Relaxed crystal structures

ScNi6In6 (P6/mmm), relaxed in r2SCAN:
{"group": "P6/mmm", "cell": {"a": 5.237, "c": 8.776}, "sites": [["Sc", "1a", 0, 0, 0], ["Ni", "6i", 0.5, 0, 0.2461], ["In", "2c", "1/3", "2/3", 0], ["In", "2d", "1/3", "2/3", 0.5], ["In", "2e", 0, 0, 0.3279]]}

ZrIn2 (I41/amd), relaxed in r2SCAN:
{"group": "I4_1/amd", "origin": 1, "cell": {"a": 4.406, "c": 27.368}, "sites": [["Zr", "8e", 0, 0, 0.0771], ["In", "8e", 0, 0, 0.2505], ["In", "8e", 0, 0, 0.412]]}
